Relaxed point defects in Ga2O3 (Pna21)

Each is one defect in a periodic cell, named by the atoms that it adds and removes. Nearby atoms may have rearranged, and its site needn't be the most stable one. Unless it was free, the lattice is the bulk crystal's, which may come from another functional.

One O vacancy (Ga32O47, charge +2), loosely relaxed in r2SCAN:
79
Lattice="5.0427 8.6715 0 5.0427 -8.6715 0 5.0427 0 -9.2854" pbc="T T T"
Ga 8.446 -4.592 -9.28
Ga 10.946 5.718 -9.17
Ga 13.493 -1.392 -9.112
O 7.754 -2.803 -8.118
O 7.39 -0.123 -8.056
O 10.162 -7.19 -7.956
O 10.006 -4.144 -8.033
O 12.521 -2.666 -7.983
O 12.393 -0.087 -7.965
O 7.661 2.866 -7.975
O 12.687 2.91 -7.964
O 9.918 4.416 -8.016
O 10.148 7.074 -8.021
O 10.175 1.435 -7.934
Ga 8.434 -7.335 -7.395
Ga 8.428 1.279 -7.41
Ga 5.938 3.044 -7.407
Ga 10.961 3.02 -7.369
Ga 6.6 -1.298 -6.596
Ga 9.201 5.637 -6.568
Ga 9.075 -3.093 -6.535
Ga 11.83 -1.336 -6.437
O 8.403 -1.434 -5.945
O 5.895 -2.887 -5.827
O 10.826 -2.814 -5.821
O 8.459 7.175 -5.728
O 5.821 2.975 -5.555
O 8.345 -7.301 -5.545
O 8.318 -4.386 -5.487
O 5.853 0.023 -5.51
O 10.89 -0.026 -5.466
O 8.378 1.367 -5.547
O 10.866 2.945 -5.526
O 8.335 4.33 -5.531
Ga 9.188 -0.305 -4.662
Ga 6.67 4.604 -4.658
Ga 6.67 -4.077 -4.598
Ga 4.21 -0.219 -4.597
Ga 9.152 -5.758 -4.508
Ga 6.656 1.407 -4.531
Ga 11.68 1.401 -4.517
Ga 9.147 2.946 -4.531
O 4.918 1.469 -3.452
O 7.435 2.848 -3.458
O 7.452 -5.858 -3.421
O 5.154 -4.427 -3.368
O 7.703 0.112 -3.364
O 9.984 1.559 -3.384
O 5.148 4.23 -3.364
O 7.452 -2.848 -3.324
O 9.936 -1.459 -3.313
O 4.943 -1.417 -3.281
O 2.646 0.101 -3.346
O 7.452 5.787 -3.333
Ga 4.146 -2.999 -2.792
Ga 6.631 7.355 -2.822
Ga 9.163 -3.033 -2.733
Ga 6.669 -1.285 -2.734
Ga 5.995 -5.704 -1.996
Ga 3.5 1.271 -1.952
Ga 8.571 1.315 -1.956
Ga 6.06 3.074 -1.986
O 1.78 1.469 -1.153
O 6.84 1.524 -1.204
O 4.363 2.764 -1.165
O 4.291 -5.796 -1.136
O 6.88 -4.399 -0.934
O 4.306 -2.904 -0.896
O 1.619 -1.387 -0.95
O 6.796 4.397 -0.872
O 4.172 5.686 -0.864
O 6.691 -1.371 -0.837
O 4.288 -0.052 -0.755
O 9.266 -0.013 -0.805
Ga 6.064 -3.068 -0.016
Ga 3.267 -1.417 -0.046
Ga 0.852 0.331 -0.007
Ga 5.971 0.43 -0.039
Ga 3.466 3.919 -0.047

One O vacancy (Ga32O47, charge +1, atomic moments summing to 0.6 μB), loosely relaxed in r2SCAN:
79
Lattice="5.0427 8.6715 0 5.0427 -8.6715 0 5.0427 0 -9.2854" pbc="T T T"
Ga 11.032 -2.965 -9.201
Ga 8.434 -1.423 -9.236
Ga 10.988 5.724 -9.163
Ga 13.518 -1.397 -9.133
O 7.714 -2.83 -8.094
O 10.174 -7.219 -7.957
O 9.975 -4.201 -8.015
O 12.622 -2.708 -7.987
O 7.415 -0.12 -8.032
O 12.427 -0.093 -7.987
O 10.186 1.441 -7.955
O 7.669 2.866 -7.969
O 12.692 2.894 -7.972
O 9.932 4.424 -8.019
O 10.172 7.093 -8.028
Ga 8.443 -7.343 -7.399
Ga 8.45 1.285 -7.408
Ga 5.94 3.022 -7.415
Ga 10.968 3.022 -7.386
Ga 9.083 -3.078 -6.567
Ga 6.593 -1.305 -6.589
Ga 9.169 5.651 -6.582
Ga 11.772 -1.341 -6.504
O 8.365 -1.464 -5.882
O 5.856 -2.877 -5.809
O 10.827 -2.833 -5.819
O 8.409 7.189 -5.741
O 5.821 2.962 -5.558
O 8.339 -7.294 -5.546
O 8.318 -4.377 -5.499
O 5.835 0.021 -5.506
O 10.875 -0.016 -5.486
O 8.37 1.368 -5.548
O 10.863 2.945 -5.538
O 8.335 4.329 -5.522
Ga 9.19 -0.305 -4.66
Ga 6.668 4.602 -4.658
Ga 6.669 -4.076 -4.615
Ga 4.184 -0.229 -4.606
Ga 9.146 -5.749 -4.519
Ga 6.647 1.404 -4.531
Ga 11.666 1.4 -4.518
Ga 9.145 2.942 -4.53
O 7.429 2.842 -3.456
O 7.441 -5.848 -3.423
O 5.157 -4.433 -3.372
O 2.634 0.11 -3.351
O 7.699 0.109 -3.369
O 4.911 1.487 -3.45
O 9.974 1.55 -3.397
O 5.148 4.229 -3.371
O 7.459 -2.867 -3.323
O 9.957 -1.451 -3.307
O 4.941 -1.429 -3.297
O 7.444 5.788 -3.337
Ga 4.137 -3.008 -2.796
Ga 6.65 7.355 -2.782
Ga 9.177 -3.026 -2.74
Ga 6.67 -1.301 -2.748
Ga 6.002 -5.654 -1.965
Ga 3.488 1.295 -1.954
Ga 8.567 1.304 -1.954
Ga 6.041 3.058 -1.978
O 6.831 1.512 -1.196
O 4.325 2.812 -1.173
O 4.287 -5.814 -1.144
O 1.772 1.493 -1.149
O 6.822 -4.333 -0.866
O 4.265 -2.954 -0.926
O 1.696 -1.38 -0.915
O 6.739 -1.358 -0.87
O 6.793 4.377 -0.875
O 4.211 5.7 -0.876
O 4.287 -0.026 -0.818
O 9.301 -0.022 -0.829
Ga 3.406 -4.605 -0.004
Ga 0.886 0.309 -0.008
Ga 5.963 0.374 -0.041
Ga 3.436 3.977 -0.032

One Ga vacancy (Ga31O48, charge -3), loosely relaxed in r2SCAN:
79
Lattice="5.0427 8.6715 0 5.0427 -8.6715 0 5.0427 0 -9.2854" pbc="T T T"
Ga 5.934 0.221 -9.26
Ga 8.343 4.176 -9.253
Ga 8.627 -1.469 -9.161
Ga 13.458 -1.439 -9.173
Ga 10.963 0.182 -9.243
Ga 11.035 5.762 -9.162
O 10.255 7.226 -8.095
O 10.215 -7.186 -7.983
O 7.625 -2.73 -7.996
O 7.466 -0.088 -8.027
O 12.524 -0.089 -7.991
O 10.192 1.491 -8
O 12.708 2.869 -8.004
O 9.996 4.465 -8.017
O 7.819 5.876 -7.955
O 9.811 -4.272 -7.921
O 10.121 -1.291 -7.945
O 7.675 2.908 -7.938
Ga 5.931 3.112 -7.458
Ga 8.49 -7.341 -7.426
Ga 8.474 1.319 -7.44
Ga 10.995 3.042 -7.444
Ga 11.641 -1.396 -6.705
Ga 9.154 -3.009 -6.633
Ga 6.643 -1.339 -6.633
Ga 9.116 5.657 -6.57
O 5.799 -2.856 -5.795
O 10.858 -2.884 -5.784
O 8.312 7.193 -5.757
O 8.324 -1.511 -5.743
O 8.36 -7.286 -5.566
O 8.345 1.372 -5.579
O 5.827 2.944 -5.566
O 10.877 2.944 -5.572
O 8.33 -4.334 -5.479
O 5.813 -0.002 -5.531
O 10.888 -0.031 -5.507
O 8.346 4.298 -5.495
Ga 6.664 -4.061 -4.637
Ga 4.155 -0.284 -4.64
Ga 9.213 -0.274 -4.648
Ga 6.674 4.58 -4.637
Ga 9.147 -5.742 -4.54
Ga 6.623 1.386 -4.547
Ga 11.669 1.371 -4.542
Ga 9.152 2.909 -4.523
O 9.924 1.447 -3.486
O 7.438 -5.896 -3.446
O 5.156 -4.468 -3.384
O 2.644 0.096 -3.371
O 7.662 0.102 -3.386
O 4.907 1.5 -3.45
O 7.418 2.818 -3.45
O 5.154 4.213 -3.355
O 7.452 -2.881 -3.323
O 4.945 -1.479 -3.335
O 9.981 -1.469 -3.311
O 7.461 5.768 -3.342
Ga 9.17 -3.037 -2.754
Ga 6.679 7.338 -2.766
Ga 4.151 -3.04 -2.723
Ga 6.654 -1.325 -2.701
Ga 6.043 -5.616 -1.876
Ga 3.47 1.326 -1.928
Ga 8.5 1.268 -1.932
Ga 5.985 3.022 -1.89
O 4.265 -5.845 -1.208
O 1.725 1.428 -1.179
O 6.771 1.477 -1.148
O 4.241 2.888 -1.147
O 6.793 -4.33 -0.895
O 4.1 -2.978 -0.927
O 1.75 -1.389 -0.92
O 6.827 -1.247 -0.918
O 4.263 -0.011 -0.889
O 4.275 5.737 -0.91
O 9.309 -0.029 -0.849
O 6.791 4.336 -0.822
Ga 3.501 -4.585 -0.03

One Ga vacancy (Ga31O48, charge -2, atomic moments summing to 0.8 μB), loosely relaxed in r2SCAN:
79
Lattice="5.0427 8.6715 0 5.0427 -8.6715 0 5.0427 0 -9.2854" pbc="T T T"
Ga 5.936 0.213 -9.254
Ga 10.962 0.188 -9.251
Ga 8.635 -1.471 -9.164
Ga 13.462 -1.435 -9.18
Ga 8.419 4.195 -9.194
Ga 11.051 5.767 -9.162
O 10.255 7.214 -8.093
O 9.856 -4.275 -7.957
O 7.645 -2.743 -8.004
O 7.464 -0.089 -8.015
O 12.508 -0.111 -7.988
O 5.169 1.454 -7.961
O 10.179 1.492 -8.002
O 7.63 2.918 -7.994
O 12.719 2.862 -7.999
O 10.024 4.46 -8.008
O 7.839 5.821 -8.004
O 10.115 -1.328 -7.93
Ga 8.481 -7.359 -7.424
Ga 8.458 1.334 -7.448
Ga 11.009 3.025 -7.438
Ga 5.902 3.07 -7.414
Ga 9.167 -3.002 -6.654
Ga 11.622 -1.376 -6.684
Ga 6.64 -1.327 -6.625
Ga 9.12 5.665 -6.572
O 10.863 -2.883 -5.795
O 5.796 -2.84 -5.782
O 8.307 7.197 -5.777
O 8.311 -1.526 -5.722
O 8.366 -7.283 -5.561
O 8.346 1.382 -5.578
O 10.879 2.946 -5.57
O 8.337 -4.326 -5.475
O 5.815 0.004 -5.507
O 10.871 -0.014 -5.507
O 5.831 2.942 -5.544
O 8.34 4.298 -5.513
Ga 9.204 -0.275 -4.658
Ga 6.666 -4.055 -4.649
Ga 4.153 -0.293 -4.643
Ga 11.682 1.375 -4.565
Ga 6.68 4.59 -4.642
Ga 9.147 -5.733 -4.529
Ga 6.623 1.39 -4.522
Ga 9.144 2.917 -4.536
O 7.424 -5.885 -3.437
O 5.147 -4.46 -3.389
O 2.646 0.106 -3.371
O 7.672 0.099 -3.381
O 4.908 1.531 -3.414
O 9.962 1.503 -3.444
O 7.439 2.808 -3.432
O 5.163 4.223 -3.358
O 7.46 5.78 -3.351
O 4.942 -1.476 -3.326
O 9.985 -1.449 -3.317
O 7.432 -2.936 -3.239
Ga 9.195 -3.018 -2.77
Ga 6.683 7.348 -2.763
Ga 4.141 -3.038 -2.725
Ga 6.652 -1.324 -2.705
Ga 5.964 -5.747 -2.022
Ga 3.477 1.33 -1.919
Ga 8.474 1.269 -1.917
Ga 5.971 3.033 -1.895
O 4.274 -5.848 -1.182
O 1.732 1.445 -1.159
O 6.758 1.495 -1.138
O 4.211 2.923 -1.14
O 6.806 -4.32 -1.022
O 4.117 -2.985 -0.924
O 1.749 -1.385 -0.919
O 6.824 -1.243 -0.916
O 4.264 -0.012 -0.883
O 4.258 5.724 -0.916
O 9.312 -0.026 -0.849
O 6.789 4.34 -0.828
Ga 3.488 -4.579 -0.024

One interstitial O atom (Ga32O49, charge -2), loosely relaxed in r2SCAN:
81
Lattice="5.0427 8.6715 0 5.0427 -8.6715 0 5.0427 0 -9.2854" pbc="T T T"
Ga 8.456 4.031 -9.281
Ga 8.449 -4.642 -9.202
Ga 11.045 -2.999 -9.171
Ga 8.554 -1.458 -9.241
Ga 13.521 -1.404 -9.233
Ga 11.059 5.716 -9.154
O 9.966 -7.118 -8.317
O 7.563 -0.231 -8.203
O 7.754 -2.946 -8.136
O 12.75 -2.801 -8.078
O 10.234 -1.574 -8.089
O 10.244 7.22 -8.098
O 10.026 -4.315 -7.985
O 12.477 -0.121 -8.031
O 7.688 2.906 -7.96
O 9.975 4.444 -8.021
O 10.115 1.383 -7.939
O 12.646 2.861 -7.912
Ga 8.433 -7.374 -7.392
Ga 5.939 2.797 -7.358
Ga 10.9 2.954 -7.413
Ga 8.323 1.258 -7.327
Ga 9.127 -3.028 -6.64
Ga 11.652 -1.314 -6.623
Ga 9.137 5.643 -6.617
Ga 6.553 -1.04 -6.52
O 6.49 1.013 -6.522
O 5.832 -2.787 -5.905
O 8.342 -1.417 -5.884
O 10.842 -2.805 -5.798
O 8.356 7.198 -5.83
O 8.462 -7.341 -5.53
O 8.332 -4.309 -5.485
O 10.938 0.006 -5.471
O 8.632 1.398 -5.453
O 10.939 2.985 -5.547
O 5.756 3.118 -5.51
O 8.368 4.332 -5.515
O 5.938 -0.425 -4.766
Ga 6.658 -3.955 -4.719
Ga 9.231 -0.297 -4.659
Ga 6.657 4.609 -4.677
Ga 6.669 1.394 -4.634
Ga 6.672 -7.244 -4.513
Ga 9.165 -5.69 -4.472
Ga 4.091 -0.401 -4.514
Ga 9.201 2.952 -4.498
O 7.437 2.844 -3.497
O 7.527 -5.898 -3.384
O 5.214 -4.418 -3.416
O 7.421 -2.792 -3.382
O 9.993 -1.476 -3.36
O 2.621 0.102 -3.35
O 7.828 0.159 -3.306
O 4.979 1.61 -3.349
O 10.115 1.628 -3.322
O 5.124 4.284 -3.326
O 7.438 5.733 -3.347
O 4.721 -1.532 -3.073
Ga 6.547 -1.201 -2.924
Ga 6.669 7.312 -2.793
Ga 4.08 -3.176 -2.685
Ga 9.12 -2.989 -2.747
Ga 6 -5.708 -1.975
Ga 6.012 2.998 -1.994
Ga 3.501 1.339 -1.93
Ga 8.561 1.296 -1.919
O 4.218 -5.732 -1.254
O 1.779 1.462 -1.123
O 6.835 1.492 -1.124
O 4.315 2.842 -1.107
O 1.759 -1.465 -0.964
O 6.775 -1.379 -0.974
O 9.368 -0.095 -0.954
O 6.823 -4.342 -0.92
O 4.286 -3.031 -0.866
O 4.31 -0.025 -0.915
O 6.798 4.316 -0.874
O 4.257 5.711 -0.899
Ga 0.91 0.207 -0.009
Ga 5.928 0.269 -0.021

One interstitial O atom (Ga32O49, charge -1, atomic moments summing to 0.9 μB), loosely relaxed in r2SCAN:
81
Lattice="5.0427 8.6715 0 5.0427 -8.6715 0 5.0427 0 -9.2854" pbc="T T T"
Ga 8.45 -4.625 -9.217
Ga 11.059 -2.971 -9.194
Ga 8.563 -1.464 -9.247
Ga 13.535 -1.402 -9.22
Ga 11.058 5.712 -9.159
O 10.072 -7.135 -8.219
O 7.566 -0.234 -8.191
O 7.759 -2.938 -8.141
O 12.757 -2.803 -8.077
O 10.248 -1.562 -8.098
O 10.26 7.208 -8.104
O 10.02 -4.275 -7.988
O 12.491 -0.115 -8.028
O 9.977 4.434 -8.023
O 10.127 1.385 -7.936
O 7.691 2.896 -7.947
O 12.673 2.855 -7.918
Ga 8.445 -7.375 -7.384
Ga 8.34 1.247 -7.373
Ga 10.918 2.955 -7.419
Ga 5.961 2.939 -7.35
Ga 9.124 -3.018 -6.629
Ga 11.648 -1.31 -6.616
Ga 6.557 -1.143 -6.563
O 6.298 0.937 -6.597
Ga 9.122 5.629 -6.612
O 5.817 -2.822 -5.892
O 8.34 -1.426 -5.884
O 10.844 -2.813 -5.795
O 8.362 7.208 -5.837
O 10.911 2.965 -5.551
O 8.455 -7.338 -5.526
O 8.333 -4.324 -5.493
O 10.9 0.014 -5.477
O 8.466 1.383 -5.487
O 5.796 3.079 -5.492
O 8.349 4.326 -5.507
O 5.978 -0.389 -4.839
Ga 6.659 -3.983 -4.704
Ga 9.205 -0.3 -4.651
Ga 6.654 4.622 -4.647
Ga 9.158 -5.691 -4.475
Ga 4.106 -0.372 -4.539
Ga 6.642 1.424 -4.548
Ga 11.699 1.419 -4.511
Ga 9.178 2.944 -4.506
O 7.509 -5.893 -3.394
O 5.201 -4.43 -3.401
O 7.424 -2.802 -3.383
O 2.622 0.108 -3.36
O 4.97 1.597 -3.37
O 10.069 1.616 -3.354
O 7.45 2.858 -3.446
O 7.45 5.759 -3.351
O 9.981 -1.47 -3.348
O 7.817 0.165 -3.29
O 5.13 4.277 -3.327
O 4.756 -1.5 -3.111
Ga 6.573 -1.205 -2.913
Ga 6.663 7.326 -2.802
Ga 4.099 -3.137 -2.71
Ga 9.124 -2.994 -2.746
Ga 6.007 -5.692 -1.969
Ga 6.014 3.006 -1.97
Ga 3.498 1.325 -1.934
Ga 8.563 1.306 -1.91
O 4.264 -5.78 -1.173
O 1.783 1.467 -1.131
O 6.833 1.493 -1.118
O 4.312 2.833 -1.115
O 1.766 -1.46 -0.97
O 6.791 -1.382 -0.976
O 6.836 -4.339 -0.909
O 4.294 -3.027 -0.886
O 9.366 -0.064 -0.911
O 4.313 -0.032 -0.916
O 6.808 4.324 -0.876
O 4.266 5.71 -0.897
Ga 0.946 0.18 -0.047
Ga 5.931 0.265 -0.017
Ga 3.428 4.033 0.001

One interstitial Ga atom (Ga33O48, charge +3), relaxed in r2SCAN:
81
Lattice="5.0427 8.6715 0 5.0427 -8.6715 0 5.0427 0 -9.2854" pbc="T T T"
Ga 8.449 -1.392 -9.251
Ga 5.818 0.227 -9.275
Ga 8.393 4.308 -9.274
Ga 10.951 -2.92 -9.181
Ga 13.502 -1.341 -9.181
Ga 11.019 5.777 -9.151
Ga 8.362 1.611 -9.003
O 12.67 -2.75 -8.078
O 10.125 -1.327 -8.062
O 10.25 7.288 -8.132
O 10.186 -7.182 -7.992
O 9.94 -4.193 -8.015
O 7.64 -2.672 -7.982
O 12.47 -0.078 -8.008
O 7.632 0.046 -8.045
O 10.054 1.446 -7.994
O 12.651 2.911 -7.953
O 7.692 3.032 -8.026
O 9.953 4.523 -7.999
Ga 8.454 -7.317 -7.431
Ga 5.985 3.032 -7.417
Ga 10.904 3.037 -7.419
Ga 9.185 0.177 -6.827
Ga 9.089 -3.049 -6.569
Ga 11.722 -1.388 -6.615
Ga 6.586 -1.33 -6.629
Ga 9.116 5.583 -6.52
O 10.833 -2.864 -5.826
O 5.8 -2.837 -5.796
O 8.412 -1.336 -5.831
O 8.35 7.15 -5.803
O 8.327 -7.303 -5.577
O 10.75 -0.005 -5.629
O 10.867 2.935 -5.558
O 5.84 2.957 -5.559
O 8.307 -4.341 -5.472
O 5.829 -0.006 -5.537
O 8.4 1.313 -5.493
O 8.31 4.277 -5.484
Ga 6.63 -4.05 -4.656
Ga 4.176 -0.299 -4.688
Ga 6.643 4.595 -4.652
Ga 9.163 -5.757 -4.594
Ga 6.663 1.377 -4.577
Ga 11.646 1.384 -4.596
Ga 9.133 2.875 -4.541
Ga 9.187 -0.229 -4.304
O 2.566 0.049 -3.475
O 4.906 1.48 -3.496
O 7.462 -5.968 -3.372
O 5.171 -4.491 -3.385
O 7.442 -2.866 -3.364
O 9.996 1.433 -3.41
O 7.46 2.739 -3.382
O 4.864 -1.458 -3.291
O 10.01 -1.54 -3.307
O 7.607 0.092 -3.281
O 5.13 4.167 -3.334
O 7.441 5.704 -3.307
Ga 4.134 -3.081 -2.778
Ga 9.145 -3.072 -2.765
Ga 6.596 -1.347 -2.757
Ga 6.693 7.285 -2.771
Ga 3.434 1.333 -2.276
Ga 6.014 -5.63 -1.936
Ga 8.435 1.393 -1.943
Ga 5.973 3.062 -1.916
O 4.29 -5.802 -1.166
O 6.742 1.55 -1.104
O 4.176 2.842 -1.061
O 1.829 1.487 -1.042
O 6.761 -4.234 -0.933
O 4.205 -2.923 -0.896
O 6.696 -1.369 -0.892
O 1.721 -1.346 -0.922
O 9.242 0.022 -0.912
O 4.182 0.155 -0.878
O 4.241 5.778 -0.908
O 6.776 4.383 -0.828
Ga 3.4 -4.651 -0.001
Ga 5.962 0.259 -0.037

One interstitial Ga atom (Ga33O48, charge +1), loosely relaxed in r2SCAN:
81
Lattice="5.0427 8.6715 0 5.0427 -8.6715 0 5.0427 0 -9.2854" pbc="T T T"
Ga 8.44 4.047 -9.255
Ga 11.04 -2.909 -9.192
Ga 8.429 -1.33 -9.182
Ga 13.621 -1.455 -9.149
Ga 11.039 5.764 -9.146
O 10.043 -7.152 -7.985
O 9.988 -4.075 -8.029
O 12.666 -2.86 -8.043
O 7.694 -2.686 -8.016
O 10.228 -1.406 -8.004
O 12.682 -0.314 -7.977
O 7.17 -0.079 -8.026
O 11.128 1.439 -7.979
O 7.484 2.965 -7.979
O 9.94 4.384 -8.003
O 10.129 6.976 -7.966
O 7.868 -5.517 -7.833
Ga 13.312 1.348 -7.459
Ga 10.799 -5.588 -7.38
Ga 11.137 3.174 -7.378
Ga 8.13 1.408 -7.347
Ga 9.972 0.265 -7.1
Ga 11.893 -1.601 -6.615
Ga 6.585 -1.302 -6.583
Ga 9.249 5.61 -6.57
Ga 9.09 -2.994 -6.546
O 5.905 -2.901 -5.781
O 10.841 -2.895 -5.764
O 8.377 -1.363 -5.823
O 8.424 7.089 -5.679
O 8.287 -7.292 -5.566
O 10.847 2.914 -5.551
O 10.89 -0.087 -5.524
O 5.801 0.008 -5.466
O 5.759 2.958 -5.532
O 8.335 4.332 -5.522
O 8.338 -4.308 -5.449
O 8.18 1.455 -5.429
Ga 6.672 -4.103 -4.583
Ga 4.139 -0.24 -4.625
Ga 6.675 4.562 -4.611
Ga 9.12 -5.733 -4.526
Ga 9.124 -0.247 -4.493
Ga 11.671 1.401 -4.513
Ga 9.103 2.941 -4.543
Ga 6.557 1.419 -4.447
O 9.916 1.426 -3.494
O 7.402 -5.814 -3.432
O 5.125 -4.456 -3.366
O 2.589 0.117 -3.365
O 4.843 1.491 -3.424
O 7.382 2.921 -3.417
O 7.45 -2.876 -3.32
O 9.961 -1.466 -3.301
O 4.891 -1.432 -3.278
O 7.628 0.11 -3.303
O 5.118 4.214 -3.329
O 7.422 5.768 -3.291
Ga 4.114 -3.02 -2.771
Ga 6.629 -1.339 -2.787
Ga 6.65 7.346 -2.755
Ga 9.163 -3.035 -2.739
Ga 8.592 1.331 -1.965
Ga 6.051 -5.572 -1.94
Ga 3.503 1.328 -1.923
Ga 6.022 3.123 -1.925
O 6.88 1.568 -1.251
O 4.326 -5.792 -1.18
O 1.767 1.534 -1.18
O 4.314 2.839 -1.093
O 6.84 -4.247 -0.914
O 4.263 -2.892 -0.898
O 1.712 -1.359 -0.905
O 6.792 -1.375 -0.921
O 9.325 -0.031 -0.888
O 4.265 5.698 -0.885
O 4.311 0.044 -0.788
O 6.825 4.393 -0.811
Ga 6.109 0.287 -0.213
Ga 3.479 -4.558 -0.031
Ga 0.824 0.416 -0.024

O in place of one Ga atom (Ga31O49, charge +1), loosely relaxed in r2SCAN:
80
Lattice="5.0427 8.6715 0 5.0427 -8.6715 0 5.0427 0 -9.2854" pbc="T T T"
Ga 10.989 0.247 -9.278
Ga 8.451 4.051 -9.266
Ga 8.453 -4.545 -9.223
Ga 11.04 -2.94 -9.169
Ga 8.458 -1.368 -9.17
Ga 11.026 5.714 -9.167
Ga 13.582 -1.449 -9.087
O 7.752 -2.923 -8.093
O 12.713 -2.898 -8.098
O 10.291 -1.452 -8.125
O 10.009 -4.216 -7.994
O 12.567 -0.111 -8.041
O 7.672 2.806 -8.027
O 9.977 4.386 -8.026
O 10.118 7.005 -8.007
O 7.692 -5.784 -7.938
O 7.576 -0.22 -7.936
O 10.241 1.419 -7.939
O 5.162 1.415 -7.8
Ga 8.461 -7.346 -7.359
Ga 8.487 1.255 -7.444
Ga 5.969 3.013 -7.427
Ga 11.004 3.001 -7.399
Ga 6.569 -1.221 -6.668
Ga 9.139 5.679 -6.659
Ga 9.081 -3.067 -6.585
Ga 11.595 -1.283 -6.6
O 5.795 -2.776 -5.835
O 10.799 -2.817 -5.8
O 8.273 -1.567 -5.756
O 8.277 7.183 -5.817
O 8.386 1.38 -5.563
O 8.328 4.33 -5.574
O 8.341 -7.298 -5.482
O 5.8 0.041 -5.5
O 10.84 0.026 -5.456
O 5.865 2.988 -5.545
O 10.934 2.982 -5.52
O 8.316 -4.385 -5.448
Ga 6.651 -3.922 -4.712
Ga 9.162 -0.355 -4.688
Ga 4.134 -0.32 -4.688
Ga 6.677 4.662 -4.701
Ga 6.66 1.419 -4.573
Ga 9.173 2.967 -4.626
Ga 9.188 -5.732 -4.518
Ga 11.666 1.395 -4.466
O 5.164 -4.345 -3.443
O 7.73 0.126 -3.39
O 4.999 1.572 -3.424
O 10.007 1.685 -3.375
O 7.506 2.785 -3.405
O 5.181 4.239 -3.368
O 7.48 5.783 -3.381
O 7.447 -2.884 -3.307
O 4.957 -1.395 -3.32
O 9.96 -1.424 -3.271
O 2.635 0.08 -3.304
O 7.481 -6.035 -3.187
Ga 4.142 -2.956 -2.759
Ga 9.18 -3.028 -2.759
Ga 6.696 -1.277 -2.768
Ga 6.662 7.307 -2.739
Ga 5.917 -5.497 -2.084
Ga 3.632 1.308 -2.079
Ga 8.443 1.55 -2.123
Ga 5.982 3.036 -1.928
O 6.808 1.47 -1.167
O 4.288 -5.756 -1.125
O 4.259 2.83 -1.135
O 1.327 1.265 -1.047
O 6.785 -4.372 -0.875
O 4.314 -2.926 -0.918
O 1.8 -1.576 -0.936
O 6.89 -1.348 -0.922
O 4.255 0.022 -0.88
O 9.446 0.131 -0.945
O 6.803 4.32 -0.866
O 4.252 5.727 -0.911
O 0.615 0.442 -0.359

O in place of one Ga atom (Ga31O49, charge -1), loosely relaxed in r2SCAN:
80
Lattice="5.0427 8.6715 0 5.0427 -8.6715 0 5.0427 0 -9.2854" pbc="T T T"
Ga 8.505 -4.593 -9.265
Ga 8.51 -1.406 -9.175
Ga 13.53 -1.363 -9.153
Ga 10.957 0.261 -9.231
Ga 11.003 5.743 -9.169
Ga 10.991 -2.947 -9.101
O 10.271 -1.365 -8.11
O 7.458 -0.125 -8.058
O 6.016 2.791 -8.058
O 10.196 7.201 -8.111
O 9.82 -4.011 -8.033
O 12.719 -2.778 -8.038
O 7.568 -2.709 -8.032
O 12.573 -0.018 -7.98
O 10.109 1.498 -7.968
O 7.5 2.774 -8.014
O 9.893 4.406 -8.009
O 7.687 -5.771 -7.944
O 5.388 1.419 -7.945
Ga 8.598 -7.259 -7.383
Ga 8.403 1.265 -7.357
Ga 10.985 3.013 -7.403
Ga 9.115 -3.071 -6.563
Ga 6.613 -1.358 -6.63
Ga 11.655 -1.28 -6.598
Ga 9.083 5.621 -6.566
O 5.785 -2.889 -5.82
O 10.829 -2.791 -5.775
O 8.34 -1.489 -5.814
O 8.326 7.177 -5.781
O 8.375 -7.293 -5.547
O 8.321 -4.356 -5.458
O 5.822 -0.024 -5.524
O 10.845 0.031 -5.509
O 8.348 1.365 -5.527
O 10.87 2.948 -5.547
O 8.329 4.27 -5.506
O 5.829 2.925 -5.398
Ga 6.604 4.552 -4.761
Ga 6.658 -4.071 -4.631
Ga 4.165 -0.274 -4.642
Ga 9.184 -0.29 -4.632
Ga 6.601 1.411 -4.542
Ga 11.676 1.396 -4.517
Ga 4.153 2.923 -4.515
Ga 9.141 2.909 -4.497
O 7.442 -5.872 -3.417
O 5.156 -4.461 -3.361
O 2.624 0.071 -3.396
O 7.662 0.081 -3.372
O 4.889 1.447 -3.389
O 9.971 1.495 -3.427
O 7.438 5.712 -3.372
O 7.443 -2.884 -3.32
O 4.933 -1.48 -3.341
O 9.96 -1.458 -3.308
O 7.51 2.711 -3.305
O 5.162 4.226 -3.302
Ga 4.119 -3.038 -2.788
Ga 9.167 -3.033 -2.753
Ga 6.672 7.296 -2.834
Ga 6.647 -1.318 -2.737
Ga 3.502 1.294 -1.966
Ga 8.478 1.346 -1.972
Ga 6.009 -5.651 -1.92
Ga 6.02 3.03 -1.915
O 1.779 1.47 -1.185
O 4.293 -5.831 -1.122
O 6.772 1.474 -1.102
O 4.269 2.855 -1.15
O 1.738 -1.408 -0.969
O 6.796 -4.276 -0.885
O 4.233 -2.916 -0.945
O 6.792 -1.385 -0.89
O 4.274 -0.025 -0.885
O 9.303 0.024 -0.865
O 4.246 5.725 -0.894
O 6.807 4.343 -0.806
Ga 0.934 0.203 -0.107
Ga 3.388 4.067 -0.038
